Relaxed structures: Fm-3m Fe3Al(111) on R-3m Ge4As2Te7(0001)

1 cell of Fe3Al(111) on 1 of Ge4As2Te7(0001), with [01-1] along [1-210]; the film is strained by +1.8% and +1.8% in the plane and −2.0% along its normal. The learned potential PET-MAD placed the film on the substrate, for up to three pairs of terminations. DFT then relaxed up to 6 Å on each side of the interface, with the rest of the substrate held and the rest of the film rigid, and the same atoms of each slab alone.

The interface (4 Al, 2 As, 12 Fe, 4 Ge and 7 Te atoms), relaxed in r2SCAN+rVV10:
29
Lattice="4.1423 0 0 -2.0711 3.5873 0 0 0 48" pbc="T T F"
Te 0.001 0.001 7.08
As 0.001 2.392 8.617
Te 2.075 1.198 10.453
Ge 0 0 12.117
Te 0 2.392 13.913
Ge 2.071 1.196 15.626
Te 0 0 17.387
Ge 0 2.392 19.147
Te 2.071 1.196 20.86
Ge 0 0 22.655
Te 0.004 2.389 24.311
As 2.074 1.192 26.059
Te -2.065 3.58 27.799
Fe 2.079 1.187 28.592
Fe 0.007 2.383 29.572
Fe -2.064 3.578 30.359
Al 2.08 1.186 31.119
Fe 0.008 2.382 31.974
Fe -2.064 3.578 32.796
Fe 2.077 1.188 33.621
Al 0.006 2.383 34.45
Fe -2.065 3.579 35.264
Fe 2.077 1.188 36.078
Fe 0.006 2.383 36.892
Al -2.065 3.579 37.706
Fe 2.077 1.188 38.521
Fe 0.006 2.383 39.335
Fe -2.065 3.579 40.149
Al 2.077 1.188 40.963

The strained slab of Fm-3m Fe3Al(111) alone (4 Al and 12 Fe atoms), relaxed in r2SCAN+rVV10:
16
Lattice="4.1423 0 0 -2.0711 3.5873 0 0 0 25.6" pbc="T T F"
Fe 2.08 1.185 6.676
Fe 0.007 2.384 7.573
Fe -2.063 3.579 8.047
Al 2.081 1.187 9.129
Fe 0.009 2.383 9.943
Fe -2.062 3.579 10.735
Fe 2.079 1.187 11.572
Al 0.007 2.384 12.393
Fe -2.064 3.58 13.207
Fe 2.078 1.188 14.021
Fe 0.007 2.384 14.835
Al -2.064 3.58 15.65
Fe 2.078 1.188 16.464
Fe 0.007 2.384 17.278
Fe -2.064 3.58 18.092
Al 2.078 1.188 18.906

The interface (4 Al, 2 As, 12 Fe, 4 Ge and 7 Te atoms), relaxed in r2SCAN+rVV10:
29
Lattice="4.1423 0 0 -2.0711 3.5873 0 0 0 48" pbc="T T F"
Te 0.001 0.001 6.681
As 0.001 2.392 8.218
Te 2.075 1.198 10.053
Ge 0 0 11.718
Te 0 2.392 13.514
Ge 2.071 1.196 15.227
Te 0 0 16.987
Ge 0 2.392 18.748
Te 2.071 1.196 20.46
Ge 0 0 22.256
Te 0.006 2.387 23.965
As 2.065 1.194 25.691
Te -2.056 3.573 27.407
Fe -0.005 2.384 29.139
Fe 2.069 3.578 29.917
Al 2.069 1.186 30.634
Fe -0.002 2.382 31.45
Fe 2.073 3.576 32.346
Fe 2.075 1.183 33.148
Al 0.004 2.378 33.949
Fe 2.078 3.573 34.79
Fe 2.078 1.181 35.604
Fe 0.007 2.377 36.418
Al 2.078 3.573 37.233
Fe 2.078 1.181 38.047
Fe 0.007 2.377 38.861
Fe 2.078 3.573 39.675
Al 2.078 1.181 40.489
Fe 0.007 2.377 41.303

The strained slab of Fm-3m Fe3Al(111) alone (4 Al and 12 Fe atoms), relaxed in r2SCAN+rVV10:
16
Lattice="4.1423 0 0 -2.0711 3.5873 0 0 0 25.6" pbc="T T F"
Fe 0.016 2.37 6.794
Fe 2.078 3.571 7.576
Al 2.078 1.179 8.099
Fe 0.008 2.375 9.101
Fe 2.075 3.575 9.959
Fe 2.071 1.187 10.681
Al 0 2.383 11.568
Fe 2.074 3.578 12.393
Fe 2.074 1.186 13.207
Fe 0.003 2.382 14.021
Al 2.074 3.578 14.835
Fe 2.074 1.186 15.65
Fe 0.003 2.382 16.464
Fe 2.074 3.578 17.278
Al 2.074 1.186 18.092
Fe 0.003 2.382 18.906

The interface (4 Al, 2 As, 12 Fe, 4 Ge and 7 Te atoms), relaxed in r2SCAN+rVV10:
29
Lattice="4.1423 0 0 -2.0711 3.5873 0 0 0 48" pbc="T T F"
Te 0.001 0.001 6.677
As 0.001 2.392 8.213
Te 2.075 1.198 10.049
Ge 0 0 11.714
Te 0 2.392 13.509
Ge 2.071 1.196 15.222
Te 0 0 16.983
Ge 0 2.392 18.743
Te 2.071 1.196 20.456
Ge 0 0 22.252
Te -0.01 2.398 23.896
As 2.067 1.194 25.661
Te 2.073 3.583 27.325
Al -0.007 2.388 29.148
Fe 2.065 3.583 29.918
Fe 2.066 1.191 30.74
Fe -0.007 2.387 31.545
Al 2.066 3.582 32.382
Fe 2.067 1.19 33.197
Fe -0.006 2.386 34.013
Fe 2.065 3.582 34.858
Al 2.065 1.191 35.672
Fe -0.006 2.386 36.486
Fe 2.065 3.582 37.3
Fe 2.065 1.191 38.115
Al -0.006 2.386 38.929
Fe 2.065 3.582 39.743
Fe 2.065 1.191 40.557
Fe -0.006 2.386 41.371

The strained slab of Fm-3m Fe3Al(111) alone (4 Al and 12 Fe atoms), relaxed in r2SCAN+rVV10:
16
Lattice="4.1423 0 0 -2.0711 3.5873 0 0 0 25.6" pbc="T T F"
Al -0.002 2.385 6.69
Fe 2.072 3.579 7.443
Fe 2.068 1.19 8.247
Fe -0.008 2.388 9.117
Al 2.065 3.583 9.937
Fe 2.066 1.191 10.713
Fe -0.005 2.387 11.564
Fe 2.066 3.583 12.393
Al 2.066 1.191 13.207
Fe -0.005 2.387 14.021
Fe 2.066 3.583 14.835
Fe 2.066 1.191 15.65
Al -0.005 2.387 16.464
Fe 2.066 3.583 17.278
Fe 2.066 1.191 18.092
Fe -0.005 2.387 18.906
